Relaxed structures from a DFT study of an adlayer of cod on Ir(111)

They can include metastable forms and reference structures, such as a clean host or a free molecule. Learned potentials proposed many of the starting structures, and made any amorphous part.

A slab (C32H48Ir96), relaxed in rev-vdW-DF2 with the first 64 atoms held:
176
Lattice="10.9144 0 0 -5.4572 9.4522 0 0 0 30" pbc="T T F"
Ir 1.364 0.788 6
Ir 4.093 0.788 6
Ir 6.822 0.788 6
Ir 9.55 0.788 6
Ir 0 3.151 6
Ir 2.729 3.151 6
Ir 5.457 3.151 6
Ir 8.186 3.151 6
Ir -1.364 5.514 6
Ir 1.364 5.514 6
Ir 4.093 5.514 6
Ir 6.822 5.514 6
Ir -2.729 7.877 6
Ir 0 7.877 6
Ir 2.729 7.877 6
Ir 5.457 7.877 6
Ir 0 0 8.228
Ir 2.729 0 8.228
Ir 5.457 0 8.228
Ir 8.186 0 8.228
Ir -1.364 2.363 8.228
Ir 1.364 2.363 8.228
Ir 4.093 2.363 8.228
Ir 6.822 2.363 8.228
Ir -2.729 4.726 8.228
Ir 0 4.726 8.228
Ir 2.729 4.726 8.228
Ir 5.457 4.726 8.228
Ir -4.093 7.089 8.228
Ir -1.364 7.089 8.228
Ir 1.364 7.089 8.228
Ir 4.093 7.089 8.228
Ir 0 1.575 10.456
Ir 2.729 1.575 10.456
Ir 5.457 1.575 10.456
Ir 8.186 1.575 10.456
Ir -1.364 3.938 10.456
Ir 1.364 3.938 10.456
Ir 4.093 3.938 10.456
Ir 6.822 3.938 10.456
Ir -2.729 6.301 10.456
Ir 0 6.301 10.456
Ir 2.729 6.301 10.456
Ir 5.457 6.301 10.456
Ir -4.093 8.665 10.456
Ir -1.364 8.665 10.456
Ir 1.364 8.665 10.456
Ir 4.093 8.665 10.456
Ir 1.364 0.788 12.684
Ir 4.093 0.788 12.684
Ir 6.822 0.788 12.684
Ir 9.55 0.788 12.684
Ir 0 3.151 12.684
Ir 2.729 3.151 12.684
Ir 5.457 3.151 12.684
Ir 8.186 3.151 12.684
Ir -1.364 5.514 12.684
Ir 1.364 5.514 12.684
Ir 4.093 5.514 12.684
Ir 6.822 5.514 12.684
Ir -2.729 7.877 12.684
Ir 0 7.877 12.684
Ir 2.729 7.877 12.684
Ir 5.457 7.877 12.684
Ir 0.007 0.008 14.894
Ir 2.732 0.01 14.889
Ir 5.465 0.008 14.894
Ir 8.189 0.01 14.889
Ir -1.36 2.358 14.923
Ir 1.372 2.362 14.923
Ir 4.097 2.358 14.923
Ir 6.829 2.362 14.923
Ir -2.721 4.735 14.891
Ir 0.004 4.735 14.892
Ir 2.736 4.735 14.891
Ir 5.462 4.735 14.892
Ir -4.085 7.085 14.923
Ir -1.359 7.088 14.922
Ir 1.372 7.085 14.923
Ir 4.099 7.088 14.922
Ir -1.353 3.928 17.041
Ir 4.104 3.928 17.041
Ir 1.369 3.979 17.045
Ir 6.826 3.979 17.045
Ir -4.089 8.654 17.041
Ir -1.36 8.705 17.045
Ir 1.368 8.654 17.041
Ir 4.097 8.705 17.045
Ir 0.028 1.56 17.201
Ir 2.719 1.578 17.209
Ir 5.485 1.56 17.201
Ir 8.176 1.578 17.209
Ir -2.696 6.303 17.209
Ir -0.005 6.287 17.199
Ir 2.761 6.303 17.209
Ir 5.452 6.287 17.199
C 2.118 1.644 19.275
C 7.576 1.644 19.275
C 0.614 1.675 19.26
C 6.071 1.675 19.26
C -2.085 6.368 19.275
C -0.581 6.403 19.26
C 3.372 6.369 19.275
C 4.876 6.403 19.26
H 0.261 2.69 19.503
H 5.719 2.69 19.503
H 2.541 3.724 19.461
H 7.998 3.724 19.46
H -0.229 7.417 19.506
H 5.228 7.417 19.505
H -2.507 8.45 19.459
H 2.951 8.45 19.459
H 2.458 0.689 19.696
H 7.915 0.689 19.696
H -2.424 5.414 19.697
H 3.033 5.414 19.697
H 4.376 0.486 19.869
H 9.833 0.486 19.869
H 1.115 5.213 19.868
H 6.572 5.214 19.868
H 3.835 2.69 20.05
H 9.292 2.69 20.049
C 2.744 2.8 20.03
C 8.201 2.8 20.03
H -3.802 7.417 20.047
H 1.655 7.417 20.047
C -2.711 7.526 20.028
C 2.746 7.526 20.028
H -0.446 4.423 20.086
H 5.011 4.423 20.085
H -4.978 9.148 20.086
H 0.479 9.148 20.086
C -0.045 0.66 20.185
C 5.412 0.66 20.185
C 0.078 5.387 20.185
C 5.535 5.387 20.185
H 1.149 3.354 21.35
H 6.606 3.355 21.349
H -1.117 8.081 21.349
H 4.34 8.081 21.349
C 2.191 3.022 21.459
C 7.648 3.022 21.458
C -2.159 7.748 21.457
C 3.299 7.748 21.457
C -0.078 1.089 21.678
C 5.379 1.089 21.678
H -0.438 2.133 21.718
H 5.019 2.133 21.718
C 0.111 5.816 21.678
C 5.568 5.816 21.678
H 0.472 6.859 21.719
H 5.928 6.859 21.718
H 2.749 3.863 21.893
H 8.206 3.864 21.893
H -2.717 8.589 21.891
H 2.741 8.589 21.891
H 4.61 0.487 22.176
H 10.067 0.488 22.176
H 0.88 5.214 22.177
H 6.337 5.214 22.177
C 2.207 1.849 22.386
C 7.664 1.85 22.385
C -2.174 6.576 22.384
C 3.283 6.576 22.384
C 1.193 0.978 22.465
C 6.651 0.978 22.465
C -1.161 5.704 22.465
C 4.296 5.705 22.465
H 3.076 1.713 23.033
H 8.533 1.714 23.032
H -3.044 6.44 23.031
H 2.413 6.441 23.032
H 1.261 0.146 23.175
H 6.719 0.146 23.174
H -1.229 4.873 23.175
H 4.228 4.873 23.175

A slab (C32H48Ir96), relaxed in rev-vdW-DF2 with the first 64 atoms held:
176
Lattice="10.9144 0 0 -5.4572 9.4522 0 0 0 30" pbc="T T F"
Ir 1.364 0.788 6
Ir 4.093 0.788 6
Ir 6.822 0.788 6
Ir 9.55 0.788 6
Ir 0 3.151 6
Ir 2.729 3.151 6
Ir 5.457 3.151 6
Ir 8.186 3.151 6
Ir -1.364 5.514 6
Ir 1.364 5.514 6
Ir 4.093 5.514 6
Ir 6.822 5.514 6
Ir -2.729 7.877 6
Ir 0 7.877 6
Ir 2.729 7.877 6
Ir 5.457 7.877 6
Ir 0 0 8.228
Ir 2.729 0 8.228
Ir 5.457 0 8.228
Ir 8.186 0 8.228
Ir -1.364 2.363 8.228
Ir 1.364 2.363 8.228
Ir 4.093 2.363 8.228
Ir 6.822 2.363 8.228
Ir -2.729 4.726 8.228
Ir 0 4.726 8.228
Ir 2.729 4.726 8.228
Ir 5.457 4.726 8.228
Ir -4.093 7.089 8.228
Ir -1.364 7.089 8.228
Ir 1.364 7.089 8.228
Ir 4.093 7.089 8.228
Ir 0 1.575 10.456
Ir 2.729 1.575 10.456
Ir 5.457 1.575 10.456
Ir 8.186 1.575 10.456
Ir -1.364 3.938 10.456
Ir 1.364 3.938 10.456
Ir 4.093 3.938 10.456
Ir 6.822 3.938 10.456
Ir -2.729 6.301 10.456
Ir 0 6.301 10.456
Ir 2.729 6.301 10.456
Ir 5.457 6.301 10.456
Ir -4.093 8.665 10.456
Ir -1.364 8.665 10.456
Ir 1.364 8.665 10.456
Ir 4.093 8.665 10.456
Ir 1.364 0.788 12.684
Ir 4.093 0.788 12.684
Ir 6.822 0.788 12.684
Ir 9.55 0.788 12.684
Ir 0 3.151 12.684
Ir 2.729 3.151 12.684
Ir 5.457 3.151 12.684
Ir 8.186 3.151 12.684
Ir -1.364 5.514 12.684
Ir 1.364 5.514 12.684
Ir 4.093 5.514 12.684
Ir 6.822 5.514 12.684
Ir -2.729 7.877 12.684
Ir 0 7.877 12.684
Ir 2.729 7.877 12.684
Ir 5.457 7.877 12.684
Ir 2.748 0.004 14.892
Ir -1.365 2.367 14.892
Ir 1.363 2.373 14.901
Ir 4.103 2.381 14.886
Ir 6.831 2.369 14.897
Ir 0.002 4.716 14.924
Ir 2.73 4.73 14.931
Ir 5.456 4.72 14.922
Ir 8.191 4.713 14.914
Ir -1.348 7.088 14.891
Ir 1.373 7.097 14.895
Ir 4.09 7.101 14.909
Ir 6.817 7.084 14.874
Ir 2.742 9.437 14.942
Ir 5.445 9.449 14.909
Ir 0.016 9.451 14.914
Ir 2.743 1.554 17.026
Ir 5.456 1.609 17.044
Ir -2.725 6.328 17.037
Ir 0.006 6.279 17.046
Ir 5.469 6.3 17.044
Ir -4.055 8.649 17.034
Ir -0.005 1.592 17.052
Ir 8.197 1.554 17.055
Ir 2.726 6.35 17.065
Ir -1.393 3.917 17.213
Ir 1.375 3.928 17.196
Ir 4.069 3.921 17.194
Ir 6.83 3.948 17.204
Ir -1.354 8.643 17.197
Ir 1.337 8.659 17.209
Ir 4.181 8.662 17.5
C 1.955 3.857 19.263
C -2.043 4.028 19.265
C 3.458 3.961 19.252
C 7.367 4.048 19.276
C -0.845 8.713 19.264
C 0.66 8.703 19.256
H -3.868 9.128 19.256
H 4.233 0.256 19.541
H 6.412 1.345 19.506
H -1.647 5.016 19.539
H 3.786 4.97 19.541
H 6.986 6.144 19.517
H 5.356 7.184 19.468
C 4.511 7.88 19.526
C 4.878 9.256 19.469
H 1.681 2.839 19.576
H 1.017 7.742 19.649
H 7.004 3.099 19.694
H 0.999 1.261 19.755
H 5.204 2.835 19.813
H 1.376 5.874 19.751
C 0.82 0.185 19.882
H 7.814 0.39 19.927
H 9.598 0.478 19.899
H 3.688 1.942 19.936
H -0.454 2.686 19.874
H -2.535 7.541 19.91
C 6.723 0.415 20.011
H 8.824 2.041 20.011
H 0.14 4.679 20.04
H -0.985 6.702 20.019
C 4.157 2.925 20.12
C 1.213 4.854 20.137
H 5.675 5.106 20.103
C 6.769 5.205 20.061
C -1.482 2.941 20.169
C -1.478 7.675 20.182
H 3.148 6.428 20.297
C 3.501 7.432 20.54
H 2.627 8.081 20.564
H -4.201 8.125 21.339
C -4.378 9.211 21.345
H -2.499 5.618 21.375
C 6.296 0.519 21.493
H 5.254 0.868 21.501
C 7.35 5.37 21.487
C 4.123 3.24 21.638
C 1.612 4.845 21.639
H 2.009 0.243 21.664
C -1.456 3.276 21.683
H 2.58 5.35 21.729
C -1.412 8.057 21.689
H -0.98 4.265 21.804
H 4.284 4.325 21.767
H -1.685 9.121 21.767
H 5.052 6.803 21.922
H 6.898 1.313 21.951
H 6.875 6.245 21.955
C 4.127 7.401 21.963
H -0.776 2.547 22.133
H 4.985 2.752 22.107
H 0.887 5.479 22.167
H -2.19 7.503 22.23
C 0.003 0.072 22.334
C 2.876 2.819 22.348
C 1.741 3.528 22.341
C 0.911 8.722 22.312
C 7.239 4.2 22.407
C -0.107 7.857 22.391
C 8.183 3.255 22.472
H 3.437 6.849 22.62
C 4.41 8.737 22.597
H 0.109 1.001 22.9
H 2.916 1.882 22.915
H 0.891 3.166 22.919
H 1.816 8.526 22.887
H -0.018 6.983 23.042
H 6.367 4.139 23.062
H 8.066 2.439 23.192
H 3.705 9.079 23.361

A slab (C40H60Ir96), relaxed in rev-vdW-DF2 with the first 64 atoms held:
196
Lattice="10.9144 0 0 -5.4572 9.4522 0 0 0 30" pbc="T T F"
Ir 1.364 0.788 6
Ir 4.093 0.788 6
Ir 6.822 0.788 6
Ir 9.55 0.788 6
Ir 0 3.151 6
Ir 2.729 3.151 6
Ir 5.457 3.151 6
Ir 8.186 3.151 6
Ir -1.364 5.514 6
Ir 1.364 5.514 6
Ir 4.093 5.514 6
Ir 6.822 5.514 6
Ir -2.729 7.877 6
Ir 0 7.877 6
Ir 2.729 7.877 6
Ir 5.457 7.877 6
Ir 0 0 8.228
Ir 2.729 0 8.228
Ir 5.457 0 8.228
Ir 8.186 0 8.228
Ir -1.364 2.363 8.228
Ir 1.364 2.363 8.228
Ir 4.093 2.363 8.228
Ir 6.822 2.363 8.228
Ir -2.729 4.726 8.228
Ir 0 4.726 8.228
Ir 2.729 4.726 8.228
Ir 5.457 4.726 8.228
Ir -4.093 7.089 8.228
Ir -1.364 7.089 8.228
Ir 1.364 7.089 8.228
Ir 4.093 7.089 8.228
Ir 0 1.575 10.456
Ir 2.729 1.575 10.456
Ir 5.457 1.575 10.456
Ir 8.186 1.575 10.456
Ir -1.364 3.938 10.456
Ir 1.364 3.938 10.456
Ir 4.093 3.938 10.456
Ir 6.822 3.938 10.456
Ir -2.729 6.301 10.456
Ir 0 6.301 10.456
Ir 2.729 6.301 10.456
Ir 5.457 6.301 10.456
Ir -4.093 8.665 10.456
Ir -1.364 8.665 10.456
Ir 1.364 8.665 10.456
Ir 4.093 8.665 10.456
Ir 1.364 0.788 12.684
Ir 4.093 0.788 12.684
Ir 6.822 0.788 12.684
Ir 9.55 0.788 12.684
Ir 0 3.151 12.684
Ir 2.729 3.151 12.684
Ir 5.457 3.151 12.684
Ir 8.186 3.151 12.684
Ir -1.364 5.514 12.684
Ir 1.364 5.514 12.684
Ir 4.093 5.514 12.684
Ir 6.822 5.514 12.684
Ir -2.729 7.877 12.684
Ir 0 7.877 12.684
Ir 2.729 7.877 12.684
Ir 5.457 7.877 12.684
Ir 0.01 0.009 14.922
Ir 2.726 0.007 14.906
Ir 5.469 0.012 14.887
Ir 8.193 0.018 14.901
Ir 6.825 2.349 14.914
Ir 1.351 2.378 14.908
Ir 4.1 2.357 14.926
Ir 9.549 2.355 14.925
Ir -2.71 4.725 14.876
Ir 0.026 4.711 14.913
Ir 2.713 4.717 14.938
Ir 5.459 4.726 14.876
Ir -4.085 7.106 14.893
Ir -1.344 7.083 14.912
Ir 1.38 7.071 14.922
Ir 4.094 7.095 14.898
Ir -1.389 3.937 17.049
Ir 4.121 3.902 17.04
Ir 6.85 3.938 17.027
Ir -1.315 8.708 17.023
Ir 1.382 8.681 17.049
Ir -0.018 1.574 17.134
Ir 2.725 1.597 17.084
Ir -2.718 6.316 17.077
Ir 0.048 6.263 17.126
Ir 5.464 6.27 17.064
Ir 4.104 8.708 17.053
Ir 2.784 6.335 17.185
Ir -4.054 8.646 17.169
Ir 5.487 1.532 17.396
Ir 8.165 1.599 17.378
Ir 1.398 3.952 17.64
H 2.341 1.439 18.776
C 1.728 2.434 19.125
C 4.982 6.04 19.076
C -2.764 6.943 19.083
C 0.319 1.931 19.206
H 4.245 4.068 19.196
H 5.984 4.19 19.24
C 0.116 6.096 19.227
C 3.588 6.537 19.162
H -1.748 7.317 19.192
H 1.156 7.972 19.229
C -3.621 8.153 19.221
H -0.346 2.795 19.279
H 4.304 8.51 19.261
H -0.915 5.855 19.44
C 7.566 1.548 19.508
C 6.077 1.651 19.516
H -2.318 4.939 19.498
H 5.805 2.69 19.64
C 5.075 4.673 19.631
C 0.889 4.92 19.624
H 5.673 6.677 19.622
H 6.307 7.954 19.63
H -1.981 9.405 19.562
H 7.874 0.544 19.821
H 6.964 5.363 19.828
H 3.026 5.845 19.782
H 9.705 0.768 19.895
H 3.653 2.471 19.901
H 1.903 5.177 19.875
C -2.946 5.724 19.945
C 0.464 7.402 19.889
C 3.625 7.854 19.852
H -0.452 7.995 19.858
H 2.668 8.364 19.852
H 7.667 3.548 20.092
C -2.898 9.131 20.106
C -0.183 0.935 20.218
H 9.199 2.758 20.195
H -5.156 9.425 20.151
H 1.995 0.589 20.268
C 2.689 2.804 20.291
H 2.768 3.888 20.291
C 8.143 2.628 20.419
H 4.346 1.001 20.529
H 0.143 9.275 20.483
C 5.415 0.867 20.64
H -0.798 4.255 20.798
H 0.594 3.21 20.889
C 0.294 4.246 20.864
C 5.126 4.552 21.161
H 1.885 6.642 21.288
C 1.088 7.393 21.302
C 4.176 7.766 21.303
H 5.271 7.869 21.288
H 4.99 3.492 21.387
H 6.168 4.758 21.442
C -2.584 5.803 21.428
H -1.607 8.005 21.401
H 1.592 8.357 21.45
H -1.584 6.231 21.5
C -2.5 8.627 21.504
C -0.328 1.33 21.695
H -0.707 2.347 21.763
C 2.749 2.473 21.826
H -2.483 4.788 21.796
H 3.787 8.64 21.831
H 9.751 0.722 22.025
H 3.75 2.074 21.964
C 7.984 2.647 22
H 3.254 0.057 22.075
C 4.28 5.32 22.133
C 5.653 1.097 22.17
H 7.06 3.2 22.223
C 3.879 6.597 22.195
H 2.825 3.454 22.311
C 0.723 4.721 22.292
H 1.802 4.931 22.256
C -3.496 6.551 22.333
C -3.482 7.883 22.338
H 5.527 2.162 22.419
H 8.796 3.283 22.375
C 0.244 7.13 22.505
H 4.814 0.582 22.657
C 0.696 1.208 22.761
C 1.928 1.699 22.796
C 6.88 0.662 22.898
C 7.965 1.431 22.864
H 0.601 3.841 22.942
H 4.037 4.728 23.025
C 0.073 5.888 22.959
H 6.749 6.009 23.007
H -0.237 7.962 23.021
H -4.137 8.439 23.007
H 3.317 6.858 23.1
H 8.791 1.246 23.553
H 1.365 9.261 23.577
H 0.335 0.737 23.685
H 2.479 1.571 23.739
H -0.557 5.704 23.836

A slab (C40H60Ir96), relaxed in rev-vdW-DF2 with the first 64 atoms held:
196
Lattice="10.9144 0 0 -5.4572 9.4522 0 0 0 30" pbc="T T F"
Ir 1.364 0.788 6
Ir 4.093 0.788 6
Ir 6.822 0.788 6
Ir 9.55 0.788 6
Ir 0 3.151 6
Ir 2.729 3.151 6
Ir 5.457 3.151 6
Ir 8.186 3.151 6
Ir -1.364 5.514 6
Ir 1.364 5.514 6
Ir 4.093 5.514 6
Ir 6.822 5.514 6
Ir -2.729 7.877 6
Ir 0 7.877 6
Ir 2.729 7.877 6
Ir 5.457 7.877 6
Ir 0 0 8.228
Ir 2.729 0 8.228
Ir 5.457 0 8.228
Ir 8.186 0 8.228
Ir -1.364 2.363 8.228
Ir 1.364 2.363 8.228
Ir 4.093 2.363 8.228
Ir 6.822 2.363 8.228
Ir -2.729 4.726 8.228
Ir 0 4.726 8.228
Ir 2.729 4.726 8.228
Ir 5.457 4.726 8.228
Ir -4.093 7.089 8.228
Ir -1.364 7.089 8.228
Ir 1.364 7.089 8.228
Ir 4.093 7.089 8.228
Ir 0 1.575 10.456
Ir 2.729 1.575 10.456
Ir 5.457 1.575 10.456
Ir 8.186 1.575 10.456
Ir -1.364 3.938 10.456
Ir 1.364 3.938 10.456
Ir 4.093 3.938 10.456
Ir 6.822 3.938 10.456
Ir -2.729 6.301 10.456
Ir 0 6.301 10.456
Ir 2.729 6.301 10.456
Ir 5.457 6.301 10.456
Ir -4.093 8.665 10.456
Ir -1.364 8.665 10.456
Ir 1.364 8.665 10.456
Ir 4.093 8.665 10.456
Ir 1.364 0.788 12.684
Ir 4.093 0.788 12.684
Ir 6.822 0.788 12.684
Ir 9.55 0.788 12.684
Ir 0 3.151 12.684
Ir 2.729 3.151 12.684
Ir 5.457 3.151 12.684
Ir 8.186 3.151 12.684
Ir -1.364 5.514 12.684
Ir 1.364 5.514 12.684
Ir 4.093 5.514 12.684
Ir 6.822 5.514 12.684
Ir -2.729 7.877 12.684
Ir 0 7.877 12.684
Ir 2.729 7.877 12.684
Ir 5.457 7.877 12.684
Ir 5.467 0.014 14.904
Ir 6.824 2.337 14.917
Ir 9.54 2.342 14.892
Ir 1.364 2.367 14.877
Ir 4.113 2.376 14.907
Ir -2.728 4.742 14.887
Ir 0.006 4.744 14.905
Ir 2.729 4.727 14.904
Ir 5.445 4.732 14.937
Ir -4.087 7.089 14.932
Ir -1.359 7.079 14.931
Ir 1.358 7.081 14.917
Ir 4.113 7.086 14.915
Ir -2.722 9.438 14.904
Ir 2.742 9.438 14.912
Ir 5.464 9.429 14.906
Ir 0.015 1.578 17.025
Ir 2.707 1.614 16.994
Ir -1.368 3.898 17.021
Ir 6.857 3.903 17.003
Ir 2.764 6.294 17.044
Ir 1.336 8.67 17.046
Ir -1.348 8.706 17.075
Ir 5.482 1.623 17.246
Ir 1.322 3.946 17.155
Ir 4.031 3.947 17.212
Ir -2.713 6.234 17.159
Ir 5.509 6.316 17.248
Ir 4.081 8.638 17.159
Ir -4.062 8.684 17.158
Ir 8.245 1.542 17.275
Ir 0.045 6.329 17.263
C -1.866 9.177 19.042
H 6.031 3.387 19.107
C -3.311 8.909 19.149
H 3.79 0.795 19.19
H 7.633 3.705 19.157
C 1.066 4.477 19.192
C -3.176 5.858 19.216
C 3.679 8.895 19.218
C 8.462 0.769 19.313
C 5.313 2.57 19.262
C 4.004 3.291 19.303
H 5.797 5.085 19.337
C 6.254 6.067 19.298
H 1.687 1.448 19.378
H 3.151 2.607 19.392
H 2.081 4.841 19.35
H -0.873 5.396 19.414
C 0.173 5.652 19.351
H 1.845 7.983 19.424
H 7.393 0.6 19.468
H 0.125 2.664 19.614
H -3.454 7.936 19.58
H 0.348 0.426 19.686
H -1.773 4.274 19.709
H 3.122 6.855 19.668
H 0.018 8.59 19.708
H 4.674 8.905 19.654
C 8.075 4.503 19.784
H -2.619 6.598 19.797
C 1.411 0.521 19.891
H -1.199 7.354 19.922
C 2.829 7.885 19.918
H 3.578 5.285 20.019
C -1.023 8.419 20.01
H 8.975 2.648 20.202
C 0.756 3.365 20.171
H 5.789 0.793 20.388
H -0.765 1.404 20.38
C 9.083 1.596 20.422
H 1.685 2.855 20.391
C 3.98 4.351 20.422
H 4.654 6.92 20.367
H 6.038 7.939 20.385
C 5.84 1.874 20.527
H 6.898 2.093 20.529
C 5.733 6.902 20.459
H 0.82 7.344 20.47
H 5.017 4.578 20.635
C 0.643 6.307 20.655
H 1.621 5.867 20.847
H 6.458 4.32 21.126
H 3.975 0.556 21.218
C 7.545 4.276 21.199
H -0.886 4.191 21.298
C 1.61 0.744 21.419
C -1.234 8.974 21.419
H 2.388 1.516 21.526
H 7.756 3.254 21.475
C 0.002 3.589 21.505
C 2.608 8.06 21.473
H 1.759 8.763 21.566
H 0.69 1.204 21.791
H -0.365 2.6 21.764
C 3.353 4.132 21.828
C 8.666 1.371 21.915
H 4.204 1.913 21.936
H 2.769 3.203 21.871
H -1.193 6.152 21.86
H 2.251 7.107 21.859
H -0.273 8.983 21.946
H 7.596 1.136 21.977
C 5.28 2.095 21.978
H 2.625 4.92 22.016
C -0.115 6.314 22.015
C 5.915 6.537 21.963
H 5.161 5.777 22.209
C 7.915 5.106 22.37
H -0.025 7.319 22.427
H 5.561 7.442 22.445
C -2.283 8.518 22.358
C -3.484 9.103 22.366
H 5.69 1.247 22.548
H 8.797 2.315 22.459
C 3.626 8.489 22.473
C 9.376 0.318 22.69
C 7.136 6.13 22.709
C 0.578 4.104 22.782
C 5.371 3.254 22.92
C 4.355 4.123 22.952
H -2.188 4.778 23.028
C 0.426 5.396 23.066
H -2.014 7.8 23.129
H -4.211 8.85 23.14
H 3.99 7.724 23.157
H 10.037 0.615 23.51
H 1.024 3.401 23.493
H 6.154 3.262 23.683
H -3.618 6.635 23.666
H 4.252 4.847 23.765
H 0.736 5.817 24.028

A slab (C40H60Ir96), relaxed in rev-vdW-DF2 with the first 64 atoms held:
196
Lattice="10.9144 0 0 -5.4572 9.4522 0 0 0 30" pbc="T T F"
Ir 1.364 0.788 6
Ir 4.093 0.788 6
Ir 6.822 0.788 6
Ir 9.55 0.788 6
Ir 0 3.151 6
Ir 2.729 3.151 6
Ir 5.457 3.151 6
Ir 8.186 3.151 6
Ir -1.364 5.514 6
Ir 1.364 5.514 6
Ir 4.093 5.514 6
Ir 6.822 5.514 6
Ir -2.729 7.877 6
Ir 0 7.877 6
Ir 2.729 7.877 6
Ir 5.457 7.877 6
Ir 0 0 8.228
Ir 2.729 0 8.228
Ir 5.457 0 8.228
Ir 8.186 0 8.228
Ir -1.364 2.363 8.228
Ir 1.364 2.363 8.228
Ir 4.093 2.363 8.228
Ir 6.822 2.363 8.228
Ir -2.729 4.726 8.228
Ir 0 4.726 8.228
Ir 2.729 4.726 8.228
Ir 5.457 4.726 8.228
Ir -4.093 7.089 8.228
Ir -1.364 7.089 8.228
Ir 1.364 7.089 8.228
Ir 4.093 7.089 8.228
Ir 0 1.575 10.456
Ir 2.729 1.575 10.456
Ir 5.457 1.575 10.456
Ir 8.186 1.575 10.456
Ir -1.364 3.938 10.456
Ir 1.364 3.938 10.456
Ir 4.093 3.938 10.456
Ir 6.822 3.938 10.456
Ir -2.729 6.301 10.456
Ir 0 6.301 10.456
Ir 2.729 6.301 10.456
Ir 5.457 6.301 10.456
Ir -4.093 8.665 10.456
Ir -1.364 8.665 10.456
Ir 1.364 8.665 10.456
Ir 4.093 8.665 10.456
Ir 1.364 0.788 12.684
Ir 4.093 0.788 12.684
Ir 6.822 0.788 12.684
Ir 9.55 0.788 12.684
Ir 0 3.151 12.684
Ir 2.729 3.151 12.684
Ir 5.457 3.151 12.684
Ir 8.186 3.151 12.684
Ir -1.364 5.514 12.684
Ir 1.364 5.514 12.684
Ir 4.093 5.514 12.684
Ir 6.822 5.514 12.684
Ir -2.729 7.877 12.684
Ir 0 7.877 12.684
Ir 2.729 7.877 12.684
Ir 5.457 7.877 12.684
Ir 0.024 0.004 14.923
Ir 2.727 0.001 14.898
Ir 5.464 0.014 14.878
Ir 8.199 0.016 14.891
Ir -1.348 2.361 14.921
Ir 1.36 2.374 14.907
Ir 4.096 2.359 14.917
Ir 6.829 2.357 14.91
Ir -2.712 4.73 14.876
Ir 0.023 4.716 14.911
Ir 2.711 4.722 14.937
Ir 5.453 4.729 14.883
Ir -4.085 7.1 14.915
Ir -1.357 7.081 14.917
Ir 1.376 7.071 14.912
Ir 4.099 7.092 14.902
Ir -1.37 3.943 17.047
Ir 4.128 3.911 17.037
Ir 6.84 3.954 17.032
Ir -1.275 8.676 17.037
Ir 1.378 8.672 17.031
Ir 4.118 8.701 17.046
Ir 2.667 1.668 17.127
Ir 5.452 6.239 17.111
Ir -2.718 6.291 17.108
Ir 0.05 6.272 17.15
Ir -0.035 1.555 17.159
Ir 8.176 1.603 17.215
Ir 2.777 6.373 17.183
Ir -4.085 8.611 17.233
Ir 5.505 1.552 17.271
Ir 1.393 3.99 17.604
H 2.83 0.105 17.921
C 1.825 2.418 18.928
C 4.87 6.109 19.143
C -2.793 6.861 19.14
C 0.473 1.898 19.239
C 3.524 6.723 19.183
H -1.768 7.217 19.248
C 7.648 1.593 19.299
H -0.202 2.758 19.253
H 3.74 3.069 19.281
C 0.175 6.046 19.263
H 1.2 7.907 19.275
C -3.635 8.072 19.289
H 4.262 8.726 19.328
C 6.151 1.665 19.355
H 5.844 2.696 19.538
H -0.853 5.771 19.477
H 5.624 6.788 19.51
H -1.968 9.259 19.533
H 7.983 0.599 19.587
H -2.281 4.933 19.639
H 5.599 4.152 19.666
C 0.967 4.867 19.672
H 2.833 6.106 19.745
H 3.497 1.516 19.84
H 6.309 7.914 19.753
C 3.014 2.483 19.854
H -1.628 2.837 19.875
H 7.713 3.552 19.913
H 2.012 5.037 19.902
H 6.959 5.243 19.895
C 0.483 7.364 19.923
H -0.411 7.986 19.873
C 3.595 8.036 19.892
H 2.627 8.524 19.911
H 3.904 4.477 19.963
C 4.891 4.902 20.026
C -2.975 5.678 20.041
C -2.876 9.052 20.123
H 2.053 0.531 20.221
C 8.257 2.652 20.178
H -5.119 9.428 20.208
H 4.647 0.449 20.323
H 9.866 0.982 20.318
C 0.044 0.998 20.393
C 5.656 0.789 20.492
H 0.82 9.361 20.468
H -0.74 4.147 20.78
C 0.344 4.192 20.907
H 0.699 3.171 20.952
C 3.09 2.987 21.295
H 1.826 6.523 21.335
C 1.078 7.321 21.342
H 5.238 7.906 21.326
H 4.167 3.082 21.449
H 2.741 4.024 21.356
H -1.532 7.967 21.372
C 4.139 7.973 21.358
C 5.239 5.231 21.491
C -2.59 5.805 21.528
H 5.975 6.037 21.45
H -1.561 6.169 21.524
H 1.64 8.246 21.509
C -2.39 8.632 21.512
C 8.209 2.599 21.751
H 3.883 8.951 21.773
C 0.262 1.273 21.916
H 5.762 4.373 21.942
H -2.53 4.798 21.932
H 3.444 0.09 21.982
C 5.715 1.307 21.962
H 5.743 2.406 21.974
H 7.36 3.234 22.046
H 9.097 3.142 22.099
H -0.433 2.069 22.213
H -0.152 0.374 22.388
C 0.63 4.676 22.379
C 4.18 5.708 22.427
C 3.689 6.951 22.363
H 4.789 1.024 22.475
C 2.594 2.269 22.5
H 1.716 4.788 22.511
C -3.357 6.635 22.51
C 0.223 7.115 22.545
C -3.297 7.968 22.484
C 8.074 1.369 22.588
C 6.877 0.803 22.747
C 1.485 1.57 22.724
H 0.362 3.81 23
C 0.01 5.885 23.01
H 2.964 7.269 23.119
H -0.22 7.975 23.052
H 8.92 1.032 23.188
H 3.854 5.045 23.236
H -3.825 8.563 23.232
H 6.986 6.13 23.294
H 3.24 2.414 23.375
H 1.279 9.434 23.455
H 1.358 1.227 23.759
H -0.618 5.733 23.894
